Relaxed structures: Fm-3m Fe3Si(110) on Pnma GdScO3(100)

2 cells of Fe3Si(110) on 1 of GdScO3(100), with [001] along [001]; the film is strained by −0.3% and −2.8% in the plane and +1.7% along its normal. The learned potential PET-MAD placed the film on the substrate, for up to three pairs of terminations. DFT then relaxed up to 6 Å on each side of the interface, with the rest of the substrate held and the rest of the film rigid, and the same atoms of each slab alone.

The interface (36 Fe, 14 Gd, 42 O, 14 Sc and 12 Si atoms), relaxed in r2SCAN+rVV10:
118
Lattice="5.4513 0 0 0 7.9097 0 0 0 44.8" pbc="T T F"
O 3.458 0.139 7.085
O 3.458 3.818 7.084
O 0.577 1.98 7.53
Gd 2.818 5.934 7.764
Sc 5.276 0.117 7.937
Sc 5.275 3.841 7.936
Gd 2.663 1.981 8.078
O 4.933 5.934 8.102
O 1.576 4.501 9.027
O 1.577 7.364 9.027
O 4.427 0.512 9.68
O 4.426 3.441 9.679
O 2.001 1.978 10.353
Gd 0.15 5.933 10.354
Sc 2.69 0.018 10.705
Sc 2.69 3.937 10.706
O 3.405 5.933 10.947
Gd 5.339 1.978 11.096
O 1.065 4.496 11.858
O 1.067 7.369 11.859
O 3.767 0.512 12.449
O 3.767 3.443 12.449
Gd 2.626 5.932 13.205
O 0.68 1.977 13.264
Sc 0 0 13.563
Sc 0 3.955 13.563
Gd 2.825 1.977 13.921
O 4.771 5.932 13.862
O 1.685 4.467 14.676
O 1.685 7.398 14.676
O 4.41 0.512 15.32
O 4.41 3.443 15.32
O 2.046 1.977 16.134
Gd 0.1 5.932 16.075
Sc 2.726 0 16.433
Sc 2.726 3.955 16.433
O 3.406 5.932 16.733
Gd 5.352 1.977 16.791
O 1.041 4.467 17.547
O 1.041 7.398 17.547
O 3.767 0.512 18.19
O 3.767 3.443 18.19
Gd 2.626 5.932 18.945
O 0.68 1.977 19.004
Sc 0 0 19.303
Sc 0 3.955 19.303
O 4.771 5.932 19.603
Gd 2.825 1.977 19.661
O 1.685 4.467 20.417
O 1.685 7.398 20.417
O 4.416 0.504 21.047
O 4.412 3.443 21.033
O 2.076 1.975 21.903
Gd 0.096 5.935 21.865
Sc 2.743 3.967 22.133
Sc 2.742 7.9 22.142
O 3.365 5.933 22.41
Gd 5.351 1.982 22.504
O 1.093 4.431 23.276
O 1.1 7.425 23.301
O 3.792 0.467 23.918
O 3.808 3.465 23.873
O 0.54 1.976 24.678
Gd 2.655 5.943 24.654
O 4.843 5.933 24.902
Sc 0.007 4.032 24.994
Sc 0.014 7.855 25.018
Gd 2.66 1.998 25.162
O 1.841 4.203 26.034
O 1.835 7.659 26.124
Fe 0.464 3.234 27.715
Fe 3.342 3.238 27.715
Fe 3.304 7.2 27.675
Fe 1.888 5.187 27.833
Fe 0.482 7.201 27.763
Fe 1.887 1.238 27.911
Si 4.603 1.267 27.873
Si 4.613 5.253 27.948
Fe 0.525 1.273 29.846
Fe 3.233 1.275 29.842
Si 1.881 3.244 29.8
Fe 4.609 3.256 29.837
Fe 0.558 5.229 29.838
Fe 3.208 5.227 29.832
Si 1.885 7.203 29.813
Fe 4.598 7.201 29.824
Fe 1.879 1.262 31.846
Si 4.602 1.261 31.821
Fe 0.513 3.24 31.841
Fe 3.245 3.241 31.839
Si 4.604 5.221 31.806
Fe 0.506 7.194 31.835
Fe 3.249 7.193 31.838
Fe 1.88 5.221 31.853
Fe 0.515 1.258 33.851
Fe 3.241 1.258 33.851
Si 1.878 3.236 33.851
Fe 4.604 3.236 33.851
Fe 0.515 5.213 33.851
Fe 3.241 5.213 33.851
Si 1.878 7.191 33.851
Fe 4.604 7.191 33.851
Fe 1.878 1.258 35.868
Si 4.604 1.258 35.868
Fe 0.515 3.236 35.868
Fe 3.241 3.236 35.868
Fe 1.878 5.213 35.868
Si 4.604 5.213 35.868
Fe 0.515 7.191 35.868
Fe 3.241 7.191 35.868
Fe 0.515 1.258 37.884
Fe 3.241 1.258 37.884
Si 1.878 3.236 37.884
Fe 4.604 3.236 37.884
Fe 0.515 5.213 37.884
Fe 3.241 5.213 37.884
Si 1.878 7.191 37.884
Fe 4.604 7.191 37.884

The strained slab of Fm-3m Fe3Si(110) alone (36 Fe and 12 Si atoms), relaxed in r2SCAN+rVV10:
48
Lattice="5.4513 0 0 0 7.9097 0 0 0 24" pbc="T T F"
Fe 0.489 3.28 6.872
Fe 3.257 3.281 6.872
Fe 0.489 7.235 6.872
Fe 3.257 7.235 6.872
Fe 1.873 1.303 7.028
Si 4.598 1.303 6.952
Fe 1.873 5.258 7.028
Si 4.598 5.258 6.952
Fe 0.518 1.303 8.968
Fe 3.227 1.303 8.968
Si 1.873 3.281 8.967
Fe 4.598 3.281 8.962
Fe 0.518 5.258 8.968
Fe 3.227 5.258 8.968
Si 1.873 7.235 8.967
Fe 4.598 7.236 8.962
Fe 1.873 1.304 10.994
Si 4.598 1.304 10.973
Fe 0.504 3.281 10.983
Fe 3.241 3.281 10.983
Fe 1.873 5.258 10.994
Si 4.598 5.258 10.973
Fe 0.504 7.236 10.983
Fe 3.241 7.236 10.983
Fe 0.51 1.304 13.008
Fe 3.236 1.304 13.008
Si 1.873 3.281 13.008
Fe 4.598 3.281 13.008
Fe 0.51 5.259 13.008
Fe 3.236 5.259 13.008
Si 1.873 7.236 13.008
Fe 4.598 7.236 13.008
Fe 1.873 1.304 15.025
Si 4.598 1.304 15.025
Fe 0.51 3.281 15.025
Fe 3.236 3.281 15.025
Fe 1.873 5.259 15.025
Si 4.598 5.259 15.025
Fe 0.51 7.236 15.025
Fe 3.236 7.236 15.025
Fe 0.51 1.304 17.041
Fe 3.236 1.304 17.041
Si 1.873 3.281 17.041
Fe 4.598 3.281 17.041
Fe 0.51 5.259 17.041
Fe 3.236 5.259 17.041
Si 1.873 7.236 17.041
Fe 4.598 7.236 17.041
